Relaxed point defects in PrThRh2 (Amm2)

Each is one defect in a periodic cell, named by the atoms that it adds and removes. Nearby atoms may have rearranged, and its site needn't be the most stable one. Unless it was free, the lattice is the bulk crystal's, which may come from another functional.

One Pr vacancy (Pr11Rh24Th12), relaxed in r2SCAN:
47
Lattice="0 0 11.1981 8.4401 5.8523 -5.599 -16.8801 0 -22.3962" pbc="T T T"
Pr -8.433 3.91 -22.384
Rh -12.823 1.951 -19.908
Rh -4.158 5.843 -19.775
Th -14.896 0.009 -19.65
Th -10.49 3.953 -19.253
Th -6.416 3.903 -19.246
Rh -7.428 4.838 -16.959
Pr -4.266 5.81 -16.853
Pr -12.685 1.979 -16.821
Rh -10.278 4.114 -16.476
Rh -14.878 0.044 -15.974
Rh -8.32 3.867 -14.317
Rh -4.233 3.881 -14.184
Rh -16.878 0 -13.764
Th -10.531 1.953 -13.787
Th 2.191 5.841 -13.782
Th -6.317 1.957 -13.725
Pr -0.041 3.928 -11.245
Pr -4.316 3.996 -11.166
Rh -10.589 1.938 -10.676
Rh -6.288 1.956 -10.663
Rh 2.145 5.85 -10.708
Rh -8.472 1.869 -8.642
Rh -4.203 1.972 -8.585
Th -10.627 0.012 -8.183
Th 2.095 3.899 -8.188
Th -2.119 3.895 -8.126
Pr -8.395 1.925 -5.646
Pr -4.12 1.857 -5.567
Rh -10.581 0.003 -5.109
Rh -2.148 3.897 -5.064
Rh 2.153 3.915 -5.077
Rh 4.387 3.902 -3.111
Rh -8.438 0 -3.01
Rh -4.278 0.01 -2.978
Rh 0.035 3.983 -3.043
Th 6.46 5.844 -2.853
Th 2.054 1.9 -2.456
Th -2.02 1.95 -2.449
Rh -1.008 1.015 -0.162
Pr -4.17 0.043 -0.055
Pr -8.438 0 -0.015
Pr 4.249 3.874 -0.024
Rh 1.842 1.739 0.321
Rh 6.442 5.809 0.823
Rh -0.116 1.985 2.481
Pr -0.003 1.942 5.611
